Relaxed surfaces of TiPbSnO6 (P21/c)

Miller indices refer to the conventional cell with roughly a = 5.2 Å, b = 14.3 Å, c = 5.7 Å, beta = 90.2°. A slab's termination, or an adsorbate's site, needn't be the most stable one. Unless it was free, the lattice is the bulk crystal's, which may come from another functional.

A (131) slab (144 O, 24 Pb, 24 Sn and 24 Ti atoms), relaxed in r2SCAN+rVV10 with the first 74 atoms held:
216
Lattice="7.6786 0 0 2.7232 18.3692 0 0 0 32.5503" pbc="T T F"
O 3.166 3.361 13.215
O 3.025 6.372 13.343
O 6.359 12.468 13.598
O 7.057 0.119 13.652
O 7.634 14.902 13.789
O 0.465 2.77 13.881
O 7.597 5.541 14.007
O 4.256 8.865 13.974
O 3.62 11.777 14.1
O 6.763 17.986 14.053
Ti 6.733 3.857 14.524
Sn 4.776 6.871 14.493
O 8.917 8.575 14.548
Ti 8.095 13.039 14.522
Pb 1.217 0.782 14.62
Sn 2.67 10.018 14.563
Pb 6.046 16.009 14.555
O 5.404 2.421 14.661
O 4.527 14.423 14.739
O 8.598 11.246 14.815
O 4.998 4.879 14.893
Pb 1.506 6.518 14.933
Ti 3.668 3.442 15.03
Pb 7.079 9.659 14.999
Ti 5.03 12.63 15.032
Sn 2.776 15.651 14.991
O 4.208 17.093 15.006
Sn 5.626 0.429 15.061
O 2.805 1.759 15.547
O 6.362 7.683 15.501
O 9.505 13.892 15.454
O 8.869 16.804 15.58
O 2.258 4.529 15.673
O 5.491 10.767 15.765
O 3.344 7.181 15.902
O 6.766 13.2 15.956
O 7.377 0.928 16.211
O 7.236 3.939 16.339
O 2.892 10.035 16.595
O 6.313 16.055 16.648
O 4.167 12.469 16.785
O 4.676 0.337 16.878
O 4.129 3.107 17.003
O 8.468 6.432 16.971
O 3.296 15.552 17.049
O 7.831 9.344 17.096
Ti 3.266 1.424 17.521
Sn 1.308 4.438 17.489
O 5.45 6.142 17.544
Ti 4.628 10.606 17.518
Sn 6.881 7.585 17.559
Pb 2.579 13.576 17.552
Pb 8.152 16.718 17.617
O 8.739 11.989 17.736
O 4.66 18.357 17.657
O 5.13 8.813 17.811
O 1.53 2.445 17.89
Pb 5.717 4.084 17.93
Ti 0.201 1.009 18.026
Pb 3.611 7.226 17.995
Ti 1.563 10.196 18.028
Sn 6.988 13.217 17.988
O 8.419 14.66 18.002
Sn 4.882 16.365 18.057
O 2.895 5.25 18.497
O 6.038 11.458 18.45
O 9.74 17.695 18.543
O 5.401 14.371 18.576
O 6.469 2.096 18.669
O 2.024 8.333 18.761
O 7.556 4.748 18.898
O 3.299 10.767 18.952
O 6.633 16.864 19.208
O 3.769 1.506 19.335
O 2.312 11.172 7.437
O 6.348 5.087 7.555
O 4.123 1.201 7.76
O 5.635 17.126 7.788
O 3.352 4.446 7.92
O 3.543 13.765 7.942
O 7.376 7.743 7.961
O 6.638 10.39 7.982
O 2.861 16.557 8.055
O 8.122 13.498 8.274
Pb 2.706 2.56 8.49
O 1.096 0.967 8.558
O 0.743 3.58 8.607
Pb 8.003 5.786 8.562
O 4.582 7.308 8.577
Ti 6.073 8.748 8.593
Sn 3.835 11.855 8.582
Sn 9.684 14.842 8.61
Ti 7.102 17.976 8.621
Pb 8.358 11.317 8.718
O 7.912 16.089 8.667
Sn 4.883 5.279 8.914
O 4.193 9.771 8.867
Ti 4.189 17.406 8.872
Pb 6.381 14.601 8.994
Sn 7.118 2.131 9.128
Ti 3.05 8.326 9.285
O 6.105 0.396 9.4
O 2.037 6.598 9.438
O 5.588 12.597 9.401
O 5.463 3.265 9.532
O 1.519 9.356 9.656
O 4.752 15.62 9.806
O 2.441 12.129 9.99
O 5.996 18.131 10.051
O 6.59 5.78 10.256
O 6.476 8.76 10.415
O 2.844 2.599 10.624
O 9.821 14.896 10.637
O 3.924 5.223 10.81
O 7.67 11.28 10.847
O 3.435 17.323 10.79
O 3.42 7.982 11.041
O 7.575 2.058 11.092
O 7.112 14.196 11.051
Pb 6.787 0.026 11.535
Ti 2.498 6.213 11.519
Sn 8.258 9.335 11.458
O 4.701 11.023 11.494
Sn 6.153 12.455 11.528
Ti 3.895 15.49 11.532
Pb 4.696 3.232 11.572
O 1.195 4.836 11.647
O 7.972 16.838 11.727
O 4.413 13.681 11.813
O 8.488 7.312 11.857
O 4.98 1.167 11.997
Ti 7.116 5.898 12.012
Pb 5.023 9.004 11.994
Pb 2.866 12.119 12.016
Ti 8.501 15.05 12.044
Sn 6.257 18.089 12.038
Sn 1.467 2.852 12.1
O 6.255 4.208 12.548
O 2.159 10.122 12.498
O 5.302 16.326 12.483
O 1.956 0.873 12.602
O 5.728 6.998 12.688
O 8.926 13.189 12.773
O 6.859 9.67 12.906
O 2.544 15.63 12.97
O 7.113 7.606 19.581
O 2.799 13.565 19.644
O 8.41 10.047 19.777
O 4.979 3.993 19.948
O 3.929 16.238 19.862
O 0.68 0.659 20.002
O 4.356 6.91 20.067
O 7.498 13.114 20.053
Sn 5.467 2.014 20.45
Sn 3.401 5.146 20.512
Ti 8.835 8.186 20.506
Pb 6.792 11.117 20.534
Ti 10.22 17.337 20.538
O 1.954 3.699 20.554
Pb 4.635 14.231 20.556
O 5.245 9.555 20.737
O 8.848 15.923 20.693
O 1.686 6.398 20.823
O 5.739 0.031 20.903
Pb 2.238 1.634 20.978
Pb 7.826 4.841 21.016
Ti 5.762 7.746 21.018
Sn 3.505 10.781 21.022
Ti 7.16 17.023 21.031
O 4.957 12.212 21.056
Sn 9.078 13.901 21.093
O 7.038 2.808 21.458
O 2.545 9.04 21.499
O 6.238 15.253 21.51
O 1.988 11.956 21.704
O 5.734 18.012 21.741
O 6.222 5.913 21.76
O 4.091 2.267 21.926
O 7.515 8.34 21.914
O 3.182 14.476 22.135
O 3.067 17.456 22.295
O 3.662 5.105 22.499
O 7.217 11.107 22.56
O 4.906 7.616 22.744
O 8.139 13.88 22.894
O 1.472 1.602 23.018
O 0.83 4.471 23.15
O 4.069 10.638 23.149
O 7.621 16.638 23.113
Ti 6.607 14.91 23.266
Sn 7.495 2.735 23.422
Pb 3.277 8.634 23.556
Sn 4.775 17.957 23.636
Ti 5.469 5.829 23.679
O 5.464 13.465 23.683
Pb 8.978 11.918 23.833
O 6.191 1.287 23.943
Ti 2.556 5.26 23.929
O 1.745 7.147 23.883
Sn 7.652 8.394 23.94
O 5.839 3.9 23.992
Sn 5.823 11.381 23.968
Ti 3.585 14.488 23.958
O 5.076 15.928 23.973
Pb 9.333 17.449 23.988
Pb 4.229 2.307 24.06
O 1.536 9.738 24.276
O 6.797 6.678 24.496
O 3.582 0.421 24.63
O 6.114 9.471 24.608
O 3.019 12.846 24.568
O 9.96 15.493 24.589
O 2.812 3.665 24.79
O 4.023 6.109 24.762
O 3.31 18.149 24.995
O 7.346 12.063 25.114

A (13-1) slab (144 O, 24 Pb, 24 Sn and 24 Ti atoms), relaxed in r2SCAN+rVV10 with the first 74 atoms held:
216
Lattice="7.7556 0 0 -2.7728 18.2969 0 0 0 32.3768" pbc="T T F"
O -0.876 17.971 13.113
O 2.349 2.72 13.307
O 2.965 14.693 13.528
O -1.183 8.787 13.581
O 0.967 5.204 13.733
O 5.315 11.232 13.747
O 1.589 8.216 13.929
O 5.3 1.912 13.96
O -1.616 14.111 14.033
O 2.007 17.345 13.954
Ti 6.179 0.22 14.422
Pb 0.458 3.201 14.429
O 4.141 4.836 14.409
Ti 4.793 9.372 14.425
Pb 2.581 6.331 14.494
Sn -0.86 12.285 14.503
Sn 1.263 15.421 14.572
O 4.78 17.127 14.587
O 4.472 7.53 14.722
O 0.51 10.767 14.677
O 0.203 1.17 14.812
Sn 3.719 2.876 14.826
Sn 5.842 6.012 14.896
Pb 2.401 11.966 14.905
Ti 0.19 8.925 14.974
O 0.842 13.46 14.989
Pb 4.524 15.096 14.97
Ti -1.197 18.077 14.976
O 2.976 0.952 15.444
O 6.599 4.186 15.365
O -0.317 16.385 15.438
O 3.393 10.081 15.469
O -0.332 7.065 15.651
O 4.016 13.093 15.666
O 6.166 9.51 15.818
O 2.018 3.604 15.87
O 2.634 15.577 16.092
O 5.859 0.326 16.285
O -1.281 12.299 16.507
O 2.326 6.393 16.559
O 4.476 2.81 16.711
O 1.069 8.837 16.725
O 5.099 5.822 16.907
O -2.239 14.95 16.932
O -1.719 17.815 16.939
O 1.893 11.717 17.011
Pb 3.968 0.806 17.407
O -0.105 2.442 17.388
Ti 0.547 6.977 17.403
Ti -0.84 16.123 17.401
Pb 6.091 3.936 17.472
Sn 2.65 9.89 17.481
Sn 4.773 13.026 17.551
O 0.533 14.732 17.565
O 0.226 5.135 17.7
O 4.02 8.373 17.655
Sn 7.229 0.482 17.805
O 0.94 17.072 17.79
Sn 1.596 3.618 17.874
Pb 5.911 9.572 17.883
Pb 0.278 12.702 17.948
Ti 3.699 6.531 17.952
O 4.351 11.066 17.967
Ti 2.313 15.682 17.954
O 2.353 1.791 18.344
O -0.853 7.686 18.448
O 3.192 13.99 18.417
O 3.712 16.855 18.423
O 3.177 4.67 18.63
O -0.23 10.698 18.644
O 5.527 1.209 18.848
O 1.92 7.115 18.796
O -1.613 13.182 19.07
O -1.16 16.228 19.263
O 3.094 7.484 7.36
O 1.637 10.099 7.648
O -0.433 13.544 7.643
O 6.327 0.98 7.658
O 1.892 0.537 7.783
O -1.671 15.932 7.836
O 5.602 3.754 8.039
O 6.058 6.561 8.021
O 2.343 12.95 7.973
O 4.928 9.644 8.324
O 0.648 3.587 8.42
Pb 1.383 8.109 8.403
Pb 3.261 11.106 8.448
O 1.249 15.698 8.444
Ti 6.815 5.001 8.522
O 5.187 12.287 8.52
Ti -1.931 14.275 8.519
O 0.956 5.941 8.641
Sn -0.259 17.141 8.595
Pb 0.327 1.511 8.74
Sn 4.898 1.983 8.704
Sn 4.502 7.617 8.753
Ti 0.959 13.69 8.794
O 4.255 0.006 8.962
Pb 3.089 16.836 8.962
Sn -1.27 10.824 9.064
Ti 2.177 4.578 9.214
O -0.399 8.984 9.276
O 3.189 2.867 9.391
O 4.082 14.936 9.412
O 3.661 5.694 9.486
O 0.355 11.869 9.673
O 4.812 17.833 9.672
O -0.784 14.364 9.927
O 2.832 8.417 9.951
O 6.247 2.039 10.213
O 6.609 5.052 10.364
O 3.074 11.196 10.581
O -0.545 17.094 10.591
O 5.258 7.579 10.679
O 1.796 13.629 10.755
O 1.301 1.435 10.903
O 1.738 4.32 10.976
O 5.812 10.576 10.971
O 2.592 16.526 11.042
Ti 2.684 2.519 11.442
Pb 4.678 5.61 11.42
O 0.641 7.214 11.398
Ti 1.294 11.832 11.383
Pb -0.907 8.708 11.492
Sn 3.378 14.685 11.466
O 4.046 1.211 11.587
O 4.763 13.166 11.641
Sn -2.258 17.836 11.585
O 0.947 9.93 11.699
O 4.445 3.565 11.793
Sn 0.162 5.299 11.898
Sn 2.333 8.429 11.906
Ti 5.848 2.2 11.997
Ti 4.365 11.328 12.001
Pb -1.121 14.357 11.967
O 5.073 15.862 11.993
Pb 1.006 17.477 12.027
O 3.083 6.589 12.386
O 6.709 0.486 12.472
O 7.236 3.364 12.493
O -0.117 12.479 12.488
O 3.911 9.464 12.682
O 0.497 15.484 12.702
O 2.651 11.907 12.84
O 6.232 6.019 12.887
O 5.841 3.995 19.537
O 2.26 9.883 19.49
O 0.239 0.419 19.675
O 4.581 6.438 19.695
O 0.854 3.423 19.889
O 1.256 12.538 19.884
O 1.784 15.416 19.905
O 5.409 9.313 19.991
Pb 4.713 16.722 20.35
O 3.419 0.04 20.383
Pb 1.858 1.545 20.409
Ti 4.127 4.575 20.376
Ti 2.644 13.702 20.38
Sn 6.159 7.473 20.471
Sn 0.575 10.603 20.479
O 4.047 12.337 20.584
O 3.729 2.736 20.736
O -0.21 5.972 20.678
O 4.446 14.692 20.79
Sn 0.222 16.363 20.792
Sn 5.115 1.217 20.911
Pb 1.644 7.194 20.885
Ti -1.948 13.383 20.935
Ti -0.557 4.07 20.994
O 0.096 8.688 20.978
Pb 3.814 10.292 20.957
O 3.128 17.673 21.335
O 2.68 5.326 21.406
O -1.002 11.582 21.401
O -0.564 14.467 21.474
O 6.696 2.273 21.622
O 3.234 8.323 21.698
O 5.418 4.706 21.795
O -1.491 17.105 21.786
O 1.884 10.85 22.012
O 2.245 13.863 22.164
O 5.66 7.485 22.426
O 1.521 1.539 22.45
O 0.382 4.033 22.703
O 0.907 16.366 22.705
O 4.831 10.209 22.891
O 4.41 0.966 22.964
O 5.303 13.035 22.986
O 1.136 6.919 23.101
Ti -1.441 11.324 23.163
Sn 2.007 5.079 23.313
O 4.237 15.896 23.414
Pb 2.63 17.363 23.414
Ti -0.223 2.212 23.583
Sn 3.99 8.286 23.624
Pb 0.409 14.391 23.637
O -0.219 9.961 23.736
Sn 3.594 13.919 23.673
Sn -1.778 17.058 23.781
O 7.243 0.205 23.933
Ti 2.668 1.627 23.857
O 3.305 3.616 23.856
Pb 5.231 4.797 23.929
Ti 1.677 10.902 23.855
Pb -0.646 7.793 23.974
O 0.088 12.315 23.957
O 3.564 6.259 24.052
O 2.89 12.148 24.338
O 6.149 2.952 24.403
O 2.434 9.342 24.356
O -0.365 18.268 24.54
O -1.156 15.366 24.594
O 1.169 2.359 24.733
O 6.855 5.803 24.728
O 2.165 14.923 24.719
O 5.398 8.418 25.017
